Relaxed surfaces of BiLu7Mo4O24 (P1)

Miller indices refer to the conventional cell with roughly a = 9.8 Å, b = 9.8 Å, c = 5.3 Å, alpha = 74.7°, beta = 105.3°, gamma = 112.2°. A slab's termination, or an adsorbate's site, needn't be the most stable one. Unless it was free, the lattice is the bulk crystal's, which may come from another functional.

A (010) slab (2 Bi, 14 Lu, 8 Mo and 48 O atoms), relaxed in r2SCAN+U with the first 54 atoms held:
72
Lattice="5.2919 0 0 -2.6478 9.4414 0 0 0 36.6506" pbc="T T F"
Mo 3.72 5.279 12.023
O -0.677 3.74 12.057
O -0.193 6.418 12.305
O 2.524 7.11 12.409
O -0.073 1.009 12.927
Lu -1.353 8.739 12.936
O 2.543 1.307 13.283
O 2.477 4.75 13.251
Lu 1.075 2.899 13.461
Lu 1.475 6.629 14.306
O 0.046 4.759 14.481
O 0.021 8.188 14.509
Lu 3.94 0.675 14.866
O 2.658 8.433 14.877
O -0.005 2.393 15.333
O 2.698 3.157 15.419
Mo 4.091 4.263 15.713
O 3.238 5.841 15.711
Lu -1.15 8.105 16.376
O 2.531 0.641 16.563
O 0.542 6.408 16.582
Lu 1.278 2.324 17.118
O -0.115 0.469 17.366
O -0.563 3.982 17.359
O 2.097 4.377 17.891
O 2.66 7.258 18.011
Mo 1.389 6.004 18.105
O 0.048 8.363 18.369
Mo 3.751 0.368 18.465
O 3.02 2 18.74
O 0.399 2.389 19.332
O 0.083 5.844 19.342
Lu 3.893 4.027 19.56
O 2.66 5.729 20.143
O 1.765 9.412 20.069
Bi -1.596 7.658 20.375
O 1.938 0.607 21.018
Mo 1.043 2.147 20.985
O 2.422 3.285 21.266
O -0.152 3.977 21.371
Lu 1.262 5.606 21.898
O -0.105 7.318 21.889
O -0.2 1.617 22.213
O 2.51 7.615 22.244
Lu 1.042 9.208 22.423
Lu 4.09 3.496 23.268
O 2.661 1.626 23.443
O 2.636 5.056 23.471
O -0.019 5.301 23.838
Lu -1.385 6.984 23.828
O -0.037 8.702 24.295
O 0.022 0.024 24.381
Mo 1.414 1.131 24.675
O 0.561 2.709 24.673
O -1.905 9.07 7.477
O -0.098 7.559 9.032
Mo -1.177 9.01 8.995
O 2.302 1.094 9.27
O 2.71 8.882 10.248
O 2.945 5.425 10.459
Lu 1.333 7.23 10.624
Bi 3.781 1.248 11.313
O 0.217 8.842 11.441
Lu 1.412 5.101 25.317
O 2.353 6.95 25.317
Lu 1.155 8.484 26.05
O 2.171 0.932 26.24
O -0.225 6.749 26.346
O 2.723 4.968 27.091
Mo -1.721 6.51 27.489
O 2.541 7.965 27.717
O -0.996 6.248 28.983

A (100) slab (2 Bi, 14 Lu, 8 Mo and 48 O atoms), relaxed in r2SCAN+U with the first 51 atoms held:
72
Lattice="5.2919 0 0 -2.6151 9.4936 0 0 0 36.2551" pbc="T T F"
O 0.145 3.053 12.011
O 2.722 2.259 12.167
Lu 1.324 0.561 12.63
O 0.082 8.388 12.629
O 2.721 4.776 12.906
O 2.72 8.122 12.981
Lu -1.088 6.599 13.166
Bi 3.758 2.677 14.064
O 0.109 4.802 14.067
O -0.044 1.135 14.243
O 2.572 0.897 14.641
Lu 1.354 8.687 14.567
O -0.055 7.075 15.095
O 2.591 6.26 15.198
Mo 1.165 5.189 15.465
O 1.827 3.544 15.619
Lu 1.104 1.254 16.203
O 2.701 8.814 16.343
O -0.648 2.857 16.533
Lu -1.308 7.106 16.867
O 0.434 5.468 17.096
O 0.112 8.985 17.092
O 3.105 5.037 17.658
O 2.506 2.063 17.88
Mo 3.749 3.397 17.975
Mo 1.505 9.072 18.234
O 0.075 0.905 18.295
O 2.143 7.425 18.511
O -0.164 3.507 19.143
O -0.489 7.053 19.06
Lu 1.307 5.362 19.28
O 3.267 0.101 19.722
O 2.553 3.637 19.83
Lu 1.504 1.687 20.002
O -2.044 8.96 20.545
Mo -1.197 7.389 20.666
O 2.789 6.168 20.923
O 0.074 5.374 21.079
O 0.049 2.01 21.541
Lu 3.968 3.677 21.542
O 0.073 7.891 21.819
O 2.687 1.744 21.894
Lu 4.171 0.221 22.079
Bi 1.11 5.792 22.977
O 2.753 7.918 22.98
O 2.6 4.25 23.155
Lu 1.321 2.309 23.479
O -0.076 4.013 23.553
O -0.088 0.696 24.007
O -0.057 9.376 24.11
Mo -1.483 8.304 24.378
O -0.856 9.3 7.479
O 0.006 1.535 8.732
Mo 1.03 0.076 8.969
O 2.848 8.035 9.364
O 2.528 0.312 10.114
O 2.32 3.913 10.191
Lu 3.927 2.07 10.395
O 5.098 0.516 11.131
Lu 1.486 8.167 11.103
O 0.626 5.84 11.461
Mo 1.494 4.243 11.695
O -0.895 6.603 24.651
O 2.792 2.427 25.03
Lu 3.807 4.257 25.11
Lu 4.014 0.887 25.769
O -2.331 8.58 25.9
O 0.044 2.672 26.116
O 2.453 4.386 26.832
Mo 1.578 2.858 27.224
O 2.584 1.385 27.419
O 0.895 3.119 28.737

A (-131) slab (4 Bi, 28 Lu, 16 Mo and 96 O atoms), relaxed in r2SCAN+U with the first 63 atoms held:
144
Lattice="9.8046 0 0 3.2122 14.9167 0 0 0 28.1556" pbc="T T F"
O 1.824 3.445 11.79
O 6.079 4.919 11.82
O 10.377 9.854 11.802
O 3.625 10.491 11.787
O 8.809 5.258 11.932
O 7.119 12.415 12.096
O 2.732 7.675 12.184
O 8.333 2.669 12.338
Mo 2.25 9.412 12.255
Lu 6.82 0.863 12.419
Mo 3.233 13.393 12.414
Lu 4.024 3.096 12.499
Lu 4.894 6.854 12.492
Lu 1.429 5.449 12.619
Lu 5.812 10.749 12.62
Bi 9.255 12.173 12.568
Lu 0.715 1.867 12.722
Mo 7.52 4.263 12.682
Mo 8.468 8.154 12.749
Lu 6.623 14.519 12.711
O 8.98 0.057 12.763
O 3.611 5.193 13.046
O 7.961 9.868 13.008
O 10.018 7.39 13.206
O 11.796 12.392 13.208
O 7.092 7.13 13.251
O 4.701 12.746 13.253
O 6.041 2.71 13.374
O 8.895 14.199 13.384
O 2.771 1.688 13.57
O 4.719 8.875 13.743
O 10.055 3.905 14.038
O 11.851 9.779 13.984
O 7.421 4.7 14.413
O 9.33 11.862 14.696
O 5.052 6.417 14.849
O 6.1 10.866 14.796
O 7.506 0.845 14.882
O 1.999 5.781 14.863
O 6.463 14.288 14.852
O 0.432 1.184 14.993
O 4.159 3.602 15.246
O 8.546 8.341 15.158
Mo 3.677 5.338 15.316
O 3.167 13.513 15.4
Mo 4.66 9.32 15.476
Lu 11.459 11.707 15.481
Lu 6.321 2.78 15.554
Bi 10.683 8.099 15.63
Lu 8.663 13.939 15.561
Mo 8.947 0.189 15.743
Lu 2.856 1.376 15.68
Lu 7.239 6.675 15.681
Mo 9.895 4.081 15.81
Lu 8.05 10.445 15.772
O 3.815 10.9 15.824
Lu 5.354 12.71 15.784
O 5.038 1.12 16.107
O 9.388 5.795 16.069
O 8.519 3.057 16.313
O 1.64 3.317 16.267
O 3.418 8.319 16.27
O 6.128 8.672 16.315
O 8.196 2.053 7.774
O 6.741 12.034 7.889
O 9.665 13.82 8.16
O 3.316 5.236 8.596
O 12.408 14.244 8.596
O 4.699 9.05 8.717
O 10.199 7.615 8.754
O 9.808 4.036 9.015
O 7.496 9.392 9.03
O 11.329 11.562 8.99
O 2.528 1.647 9.106
O 6.815 6.818 9.081
Mo 10.956 13.38 9.175
Mo 8.364 2.652 9.338
Lu 2.518 7.078 9.386
Bi 4.641 1.319 9.494
O 7.371 4.263 9.452
Lu 5.291 5.082 9.506
Lu 2.051 3.746 9.62
Mo 6.146 8.428 9.585
Lu 9.826 9.515 9.615
Lu 3.518 10.781 9.613
Mo 6.995 12.211 9.551
Lu 1.197 0.114 9.671
Lu 9.078 5.96 9.656
O 6.573 13.972 9.803
O 8.661 11.604 9.908
O 2.222 9.2 10.057
O 5.6 11.25 10.248
O 7.039 1.726 10.263
O 9.766 1.744 10.258
O 4.324 3.33 10.304
O 4.554 6.851 10.398
O 1.344 5.825 10.552
O 3.32 12.904 10.693
O 10.462 13.866 10.84
O 8.636 7.958 10.984
O 6.007 8.782 11.364
O 4.652 0.998 11.576
O 1.478 0.004 11.788
O 10.669 13.559 16.397
O 10.274 10.12 16.485
O 7.422 12.521 16.58
O 6.146 4.787 16.799
O 3.386 5.585 17.108
O 4.885 14.753 17.132
O 8.828 0.648 17.48
O 10.741 7.741 17.728
O 7.567 6.752 17.777
O 6.585 2.241 17.936
O 12.182 11.81 17.895
O 3.448 1.772 18.043
O 7.782 10.286 17.974
O 10.009 4.324 18.146
O 5.163 11.935 18.08
O 8.696 14.363 18.252
Mo 5.115 1.245 18.453
Lu 8.681 2.709 18.513
Lu 3.076 7.697 18.508
Lu 10.9 13.406 18.499
Mo 6.09 5.173 18.569
Lu 7.457 12.381 18.614
Bi 2.339 4.192 18.699
Lu 6.814 8.532 18.661
O 4.74 9.344 18.713
Lu 9.983 9.876 18.675
Lu 9.5 6.466 18.824
Mo 1.282 0.031 18.888
Mo 3.755 10.956 18.872
O 5.298 6.753 19.041
O 4.854 4.125 19.18
O 2.3 9.565 19.165
O 9.537 11.961 19.188
O 0.762 1.735 19.311
O 7.603 4.58 19.383
O 3.093 14.009 19.417
O 1.926 6.077 19.526
O 8.751 8.308 19.64
O 5.906 14.297 19.678
O 5.245 1.377 20.139
O 3.848 11.468 20.471

A (1-10) slab (2 Bi, 14 Lu, 8 Mo and 48 O atoms), relaxed in r2SCAN+U with the first 32 atoms held:
72
Lattice="5.2919 0 0 0.0328 10.9598 0 0 0 30.2952" pbc="T T F"
O 2.755 2.584 12.313
O 0.09 8.437 12.353
O 2.192 5.203 12.503
O 4.823 5.866 12.486
O 5.281 0.241 12.607
O 2.638 10.739 12.645
O 0.178 3.173 12.868
O 2.793 7.927 12.928
Mo 1.484 4.092 13.711
Mo 4.185 7.05 13.664
Bi 3.79 1.284 13.756
Lu 1.169 9.677 13.844
O 2.754 3.447 14.79
O 0.14 7.772 14.778
O 0.637 5.105 14.918
O 3.333 6.143 14.955
O 4.709 10.341 15.34
O 1.86 0.524 15.366
O 0.142 2.518 15.487
O 2.572 8.783 15.479
Lu 4.237 4.296 16.424
Lu 1.57 6.839 16.408
Mo 1.197 1.606 16.615
Mo 3.814 9.482 16.619
O 2.623 2.448 17.331
O 5.194 8.597 17.388
O 2.753 5.333 17.555
O 0.115 5.775 17.566
O 0.467 0.443 17.791
O 3.17 10.694 17.768
O 5.269 3.005 17.933
O 2.619 8.113 17.894
O 1.889 4.991 7.603
O 4.545 6.035 7.608
O 0.185 2.845 7.772
O 2.85 8.186 7.778
Mo 1.166 3.991 8.752
Mo 3.826 7.037 8.758
Lu 4.159 1.524 8.975
Lu 1.541 9.509 8.981
O 2.588 3.08 9.515
O 5.247 7.953 9.529
O 2.639 0.207 9.748
O 5.314 10.82 9.74
O 0.412 5.106 10.009
O 3.057 5.928 10.006
O 5.17 2.556 10.383
O 2.536 8.472 10.399
Lu 1.362 1.237 11.257
Lu 3.964 4.128 11.254
Lu 1.311 6.915 11.253
Lu 4.04 9.781 11.261
Lu 1.36 4.379 18.915
Lu 4.034 6.769 18.899
Lu 4.043 1.496 19.011
Lu 1.381 9.637 19.058
O 2.838 3.094 19.834
O 0.284 7.953 19.917
O 2.209 0.545 20.182
O 4.904 10.629 20.184
O 2.719 5.815 20.435
O 0.068 5.321 20.474
O 0.08 2.486 20.762
O 2.66 8.804 20.789
Lu 3.82 4.052 21.279
Bi 1.196 6.944 21.454
Mo 1.496 1.576 21.554
Mo 3.971 9.851 21.564
O 2.402 2.83 22.475
O 3.216 0.093 22.563
O 4.877 8.769 22.562
O 0.646 0.62 22.656
